Relaxed surfaces of YSc3O6 (Ia-3)

Miller indices refer to the conventional cell with roughly a = 10.0 Å. A slab's termination, or an adsorbate's site, needn't be the most stable one. Unless it was free, the lattice is the bulk crystal's, which may come from another functional.

A (111) slab with F added as an adsorbate (1 F, 72 O, 36 Sc and 12 Y atoms, net moment 1 μB), relaxed in r2SCAN with the first 71 atoms held:
121
Lattice="14.1872 0 0 7.0936 12.2865 0 0 0 23.1527" pbc="T T F"
O 14.262 2.085 6.466
O 8.862 11.179 6.466
O 19.438 11.309 6.466
O 3.64 1.794 6.822
O 10.814 2.255 6.822
O 6.828 8.237 6.822
O 12.392 4.885 6.894
O 17.948 8.289 6.894
O 12.222 11.399 6.894
O 6.941 2.232 6.953
O 8.784 4.895 6.953
O 5.556 5.16 6.953
Y 0 0 7.125
Sc 8.906 2.846 7.339
Sc 5.105 3.15 7.339
Sc 7.269 6.29 7.339
Y 6.989 0.063 7.424
Sc 10.971 0.227 7.402
Sc 1.805 2.672 7.402
Y 10.638 6.021 7.424
Y 3.654 6.203 7.424
Sc 8.506 9.387 7.402
Sc 12.697 2.979 7.46
Sc 19.446 9.507 7.46
Sc 10.418 12.087 7.46
Sc 13.906 6.004 7.743
O 15.694 6.966 7.72
O 12.373 7.498 7.72
Sc 16.222 9.041 7.743
Sc 12.434 9.528 7.743
O 14.494 10.108 7.72
O 9.031 0.738 8.117
O 3.217 4.096 8.117
O 9.033 7.452 8.117
O 14.591 4.068 8.167
O 10.415 9.903 8.167
O 17.556 10.602 8.167
O 12.514 0.899 8.499
O 1.615 1 8.499
O 7.152 10.388 8.499
O 5.397 2.991 9.342
O 8.898 3.178 9.342
O 6.985 6.117 9.342
O 6.738 0.019 9.596
O 10.801 5.826 9.596
O 3.741 6.441 9.596
O 3.844 0.058 9.653
O 12.215 3.3 9.653
O 5.221 8.928 9.653
O 13.926 6.286 9.778
O 15.968 8.918 9.778
O 12.668 9.37 9.778
Sc 8.648 1.099 10.13
Sc 3.721 4.248 10.13
Sc 8.912 6.94 10.13
Sc 15.934 6.855 10.195
Sc 12.157 7.346 10.195
Sc 14.471 10.372 10.195
Y 7.094 4.095 10.326
Y 14.187 4.095 10.326
Y 10.64 10.239 10.326
Y 17.734 10.239 10.326
Sc 2.031 0.845 10.458
Sc 5.275 1.251 10.522
Sc 12.44 1.336 10.458
Sc 10.466 3.943 10.522
Sc 5.539 7.092 10.522
Sc 6.81 10.106 10.458
O 14.448 1.905 10.874
O 8.613 11.108 10.874
O 19.5 11.56 10.874
O 16.146 4.894 10.987
O 10.341 8.132 10.995
O 16.057 11.553 10.997
O 10.447 1.76 11.065
O 3.382 2.367 11.06
O 7.38 8.169 11.119
O 7.201 2.068 11.313
O 5.303 4.941 11.311
O 8.799 5.194 11.301
O 12.591 7.191 12.144
O 16.002 7.259 12.245
O 14.123 10.098 12.151
O 5.147 0.733 12.531
O 10.986 4.119 12.531
O 13.807 4.144 12.49
O 5.032 7.295 12.46
O 17.914 9.917 12.485
O 10.851 10.556 12.499
O 1.813 0.699 12.941
O 12.688 1.25 12.94
Sc 14.484 2.183 12.912
O 6.791 10.436 12.882
Sc 8.823 10.932 12.907
Sc 19.252 11.472 12.925
Sc 15.596 5.219 13.131
Y 10.539 2.025 13.235
Y 3.55 2.161 13.229
Sc 10.818 8.398 13.2
Sc 15.997 11.03 13.189
Sc 6.925 1.897 13.314
Sc 9.085 5.078 13.299
Sc 5.402 5.285 13.284
Sc 12.371 5.546 13.26
Sc 12.756 11.075 13.256
Y 6.973 8.222 13.394
Y 14.225 8.206 13.509
Sc 17.58 8.205 13.47
O 8.627 3.061 13.683
O 5.414 3.276 13.735
O 7.252 5.982 13.673
O 8.984 9.05 13.74
O 17.506 12.232 13.742
O 16.002 3.34 13.752
O 10.562 6.405 13.844
O 14.433 12.25 13.84
O 3.415 5.867 13.858
O 14.113 6.124 14.185
O 12.42 9.281 14.172
O 16.008 9.268 14.21
F 5.1 8.594 14.677

A (111) slab (72 O, 36 Sc and 12 Y atoms), relaxed in HSE06+D4 with the first 71 atoms held:
120
Lattice="14.1872 0 0 7.0936 12.2865 0 0 0 23.1527" pbc="T T F"
O 14.262 2.085 6.466
O 8.862 11.179 6.466
O 19.438 11.309 6.466
O 3.64 1.794 6.822
O 10.814 2.255 6.822
O 6.828 8.237 6.822
O 12.392 4.885 6.894
O 17.948 8.289 6.894
O 12.222 11.399 6.894
O 6.941 2.232 6.953
O 8.784 4.895 6.953
O 5.556 5.16 6.953
Y 0 0 7.125
Sc 8.906 2.846 7.339
Sc 5.105 3.15 7.339
Sc 7.269 6.29 7.339
Y 6.989 0.063 7.424
Sc 10.971 0.227 7.402
Sc 1.805 2.672 7.402
Y 10.638 6.021 7.424
Y 3.654 6.203 7.424
Sc 8.506 9.387 7.402
Sc 12.697 2.979 7.46
Sc 19.446 9.507 7.46
Sc 10.418 12.087 7.46
Sc 13.906 6.004 7.743
O 15.694 6.966 7.72
O 12.373 7.498 7.72
Sc 16.222 9.041 7.743
Sc 12.434 9.528 7.743
O 14.494 10.108 7.72
O 9.031 0.738 8.117
O 3.217 4.096 8.117
O 9.033 7.452 8.117
O 14.591 4.068 8.167
O 10.415 9.903 8.167
O 17.556 10.602 8.167
O 12.514 0.899 8.499
O 1.615 1 8.499
O 7.152 10.388 8.499
O 5.397 2.991 9.342
O 8.898 3.178 9.342
O 6.985 6.117 9.342
O 6.738 0.019 9.596
O 10.801 5.826 9.596
O 3.741 6.441 9.596
O 3.844 0.058 9.653
O 12.215 3.3 9.653
O 5.221 8.928 9.653
O 13.926 6.286 9.778
O 15.968 8.918 9.778
O 12.668 9.37 9.778
Sc 8.648 1.099 10.13
Sc 3.721 4.248 10.13
Sc 8.912 6.94 10.13
Sc 15.934 6.855 10.195
Sc 12.157 7.346 10.195
Sc 14.471 10.372 10.195
Y 7.094 4.095 10.326
Y 14.187 4.095 10.326
Y 10.64 10.239 10.326
Y 17.734 10.239 10.326
Sc 2.031 0.845 10.458
Sc 5.275 1.251 10.522
Sc 12.44 1.336 10.458
Sc 10.466 3.943 10.522
Sc 5.539 7.092 10.522
Sc 6.81 10.106 10.458
O 14.448 1.905 10.874
O 8.613 11.108 10.874
O 19.5 11.56 10.874
O 10.446 1.751 11.044
O 3.387 2.364 11.044
O 16.155 4.891 10.983
O 10.346 8.137 10.983
O 7.448 8.171 11.044
O 16.061 11.545 10.983
O 7.196 2.073 11.293
O 5.291 5.018 11.293
O 8.794 5.196 11.293
O 12.567 7.194 12.137
O 15.861 7.287 12.137
O 14.133 10.092 12.137
O 5.152 0.739 12.523
O 10.971 4.092 12.523
O 13.78 4.121 12.467
O 5.158 7.455 12.523
O 17.916 9.873 12.467
O 10.866 10.579 12.467
O 1.816 0.692 12.91
O 12.68 1.227 12.91
Sc 14.471 2.187 12.887
O 6.785 10.368 12.91
Sc 8.846 10.947 12.887
Sc 19.245 11.439 12.887
Y 10.534 1.988 13.2
Y 3.548 2.17 13.2
Sc 15.681 5.215 13.159
Sc 12.385 5.519 13.217
Sc 17.403 7.966 13.217
Y 7.199 8.129 13.2
Sc 10.863 8.386 13.159
Sc 16.018 10.973 13.159
Sc 12.774 11.088 13.217
Sc 6.917 1.9 13.282
Sc 9.083 5.04 13.282
Sc 5.281 5.346 13.282
Y 14.187 8.191 13.489
O 8.632 3.029 13.654
O 5.4 3.296 13.654
O 15.986 3.306 13.71
O 7.248 5.962 13.654
O 9.057 9.075 13.71
O 17.518 12.192 13.71
O 17.562 5.936 13.787
O 10.547 6.396 13.787
O 14.452 12.241 13.787
O 14.112 6.11 14.138
O 16.027 9.166 14.138
O 12.423 9.297 14.138

A (111) slab with F added as an adsorbate (1 F, 72 O, 36 Sc and 12 Y atoms, net moment 1 μB), relaxed in HSE06+D4 with the first 71 atoms held:
121
Lattice="14.1872 0 0 7.0936 12.2865 0 0 0 23.1527" pbc="T T F"
O 14.262 2.085 6.466
O 8.862 11.179 6.466
O 19.438 11.309 6.466
O 3.64 1.794 6.822
O 10.814 2.255 6.822
O 6.828 8.237 6.822
O 12.392 4.885 6.894
O 17.948 8.289 6.894
O 12.222 11.399 6.894
O 6.941 2.232 6.953
O 8.784 4.895 6.953
O 5.556 5.16 6.953
Y 0 0 7.125
Sc 8.906 2.846 7.339
Sc 5.105 3.15 7.339
Sc 7.269 6.29 7.339
Y 6.989 0.063 7.424
Sc 10.971 0.227 7.402
Sc 1.805 2.672 7.402
Y 10.638 6.021 7.424
Y 3.654 6.203 7.424
Sc 8.506 9.387 7.402
Sc 12.697 2.979 7.46
Sc 19.446 9.507 7.46
Sc 10.418 12.087 7.46
Sc 13.906 6.004 7.743
O 15.694 6.966 7.72
O 12.373 7.498 7.72
Sc 16.222 9.041 7.743
Sc 12.434 9.528 7.743
O 14.494 10.108 7.72
O 9.031 0.738 8.117
O 3.217 4.096 8.117
O 9.033 7.452 8.117
O 14.591 4.068 8.167
O 10.415 9.903 8.167
O 17.556 10.602 8.167
O 12.514 0.899 8.499
O 1.615 1 8.499
O 7.152 10.388 8.499
O 5.397 2.991 9.342
O 8.898 3.178 9.342
O 6.985 6.117 9.342
O 6.738 0.019 9.596
O 10.801 5.826 9.596
O 3.741 6.441 9.596
O 3.844 0.058 9.653
O 12.215 3.3 9.653
O 5.221 8.928 9.653
O 13.926 6.286 9.778
O 15.968 8.918 9.778
O 12.668 9.37 9.778
Sc 8.648 1.099 10.13
Sc 3.721 4.248 10.13
Sc 8.912 6.94 10.13
Sc 15.934 6.855 10.195
Sc 12.157 7.346 10.195
Sc 14.471 10.372 10.195
Y 7.094 4.095 10.326
Y 14.187 4.095 10.326
Y 10.64 10.239 10.326
Y 17.734 10.239 10.326
Sc 2.031 0.845 10.458
Sc 5.275 1.251 10.522
Sc 12.44 1.336 10.458
Sc 10.466 3.943 10.522
Sc 5.539 7.092 10.522
Sc 6.81 10.106 10.458
O 14.448 1.905 10.874
O 8.613 11.108 10.874
O 19.5 11.56 10.874
O 3.381 2.367 11.048
O 16.141 4.891 10.974
O 10.344 8.136 10.981
O 16.058 11.549 10.983
O 10.448 1.761 11.052
O 7.378 8.167 11.106
O 7.195 2.067 11.296
O 5.306 4.938 11.295
O 8.803 5.191 11.284
O 12.586 7.193 12.126
O 14.125 10.104 12.132
O 16.001 7.245 12.228
O 5.142 0.735 12.52
O 10.986 4.116 12.519
O 13.801 4.146 12.471
O 5.029 7.275 12.453
O 17.924 9.918 12.461
O 10.849 10.56 12.482
O 1.814 0.7 12.922
O 12.688 1.252 12.921
Sc 14.487 2.18 12.89
O 6.789 10.434 12.858
Sc 8.819 10.929 12.886
Sc 19.252 11.475 12.902
Sc 15.581 5.215 13.092
Y 10.539 2.021 13.207
Y 3.547 2.163 13.2
Sc 12.369 5.548 13.226
Sc 10.816 8.398 13.167
Sc 15.987 11.036 13.153
Sc 12.751 11.072 13.223
Sc 6.924 1.895 13.284
Sc 9.094 5.074 13.268
Sc 5.427 5.28 13.251
Y 6.975 8.222 13.356
Sc 17.578 8.219 13.425
Y 14.227 8.204 13.462
O 8.629 3.055 13.64
O 7.262 5.98 13.632
O 5.415 3.274 13.694
O 16.002 3.34 13.702
O 8.981 9.048 13.694
O 17.504 12.233 13.692
O 10.561 6.405 13.798
O 14.431 12.251 13.795
O 3.424 5.84 13.855
O 14.107 6.128 14.14
O 12.426 9.279 14.123
O 16.004 9.267 14.154
F 5.097 8.605 14.645
